Relaxed crystal structures

CeNiP (P63/mmc), relaxed in r2SCAN:
{"group": "P6_3/mmc", "cell": {"a": 3.944, "c": 16.009}, "sites": [["Ce", "2a", 0, 0, 0], ["Ce", "2b", 0, 0, 0.25], ["Ni", "4f", "1/3", "2/3", 0.1248], ["P", "4f", "1/3", "2/3", 0.6261]]}

FeNiP (Pnma), relaxed in r2SCAN:
{"group": "Pnma", "cell": {"a": 5.702, "b": 3.502, "c": 6.678}, "sites": [["Fe", "4c", 0.029, 0.25, 0.1688], ["Ni", "4c", 0.1396, 0.25, 0.5634], ["P", "4c", 0.7507, 0.25, 0.6233]]}

CoNiP (Pnma), relaxed in r2SCAN:
{"group": "Pnma", "cell": {"a": 5.636, "b": 3.391, "c": 6.629}, "sites": [["Co", "4c", 0.029, 0.25, 0.1581], ["Ni", "4c", 0.1356, 0.25, 0.5672], ["P", "4c", 0.7435, 0.25, 0.624]]}

LiNiP (P4/nmm), no spin, relaxed in r2SCAN:
{"group": "P4/nmm", "origin": 2, "cell": {"a": 3.706, "c": 5.814}, "sites": [["Li", "2c", 0.25, 0.25, 0.3394], ["Ni", "2a", 0.75, 0.25, 0], ["P", "2c", 0.25, 0.25, 0.7831]]}

NiRhP (Pnma), relaxed in r2SCAN:
{"group": "Pnma", "cell": {"a": 5.907, "b": 3.551, "c": 6.744}, "sites": [["Rh", "4c", 0.0397, 0.25, 0.1618], ["Ni", "4c", 0.131, 0.25, 0.5676], ["P", "4c", 0.7581, 0.25, 0.6267]]}

NiRhP (P4/nmm), relaxed in r2SCAN:
{"group": "P4/nmm", "origin": 2, "cell": {"a": 3.491, "c": 5.833}, "sites": [["Rh", "2c", 0.25, 0.25, 0.3682], ["Ni", "2a", 0.75, 0.25, 0], ["P", "2c", 0.25, 0.25, 0.753]]}

FeNiP (P4/nmm), relaxed in r2SCAN:
{"group": "P4/nmm", "origin": 2, "cell": {"a": 3.443, "c": 5.761}, "sites": [["Fe", "2c", 0.25, 0.25, 0.3648], ["Ni", "2a", 0.75, 0.25, 0], ["P", "2c", 0.25, 0.25, 0.7468]]}

NiIrP (P4/nmm), relaxed in r2SCAN:
{"group": "P4/nmm", "origin": 2, "cell": {"a": 3.526, "c": 5.807}, "sites": [["Ir", "2c", 0.25, 0.25, 0.3698], ["Ni", "2a", 0.75, 0.25, 0], ["P", "2c", 0.25, 0.25, 0.7546]]}

FeNiP (P21/m), relaxed in r2SCAN:
{"group": "P2_1/m", "cell": {"a": 8.948, "b": 3.458, "c": 6.683, "beta": 101.11}, "sites": [["Fe", "2e", 0.0244, 0.25, 0.173], ["Fe", "2e", 0.6951, 0.25, 0.2587], ["Fe", "2e", 0.3677, 0.25, 0.4284], ["Ni", "2e", 0.0909, 0.25, 0.5869], ["Ni", "2e", 0.7616, 0.25, 0.8719], ["Ni", "2e", 0.4147, 0.25, 0.0447], ["P", "2e", 0.8348, 0.25, 0.5817], ["P", "2e", 0.1659, 0.25, 0.9178], ["P", "2e", 0.5025, 0.25, 0.7461]]}

CrNiP (Pnma), relaxed in r2SCAN:
{"group": "Pnma", "cell": {"a": 5.942, "b": 3.518, "c": 6.795}, "sites": [["Cr", "4c", 0.0319, 0.25, 0.1711], ["Ni", "4c", 0.138, 0.25, 0.5629], ["P", "4c", 0.7581, 0.25, 0.627]]}
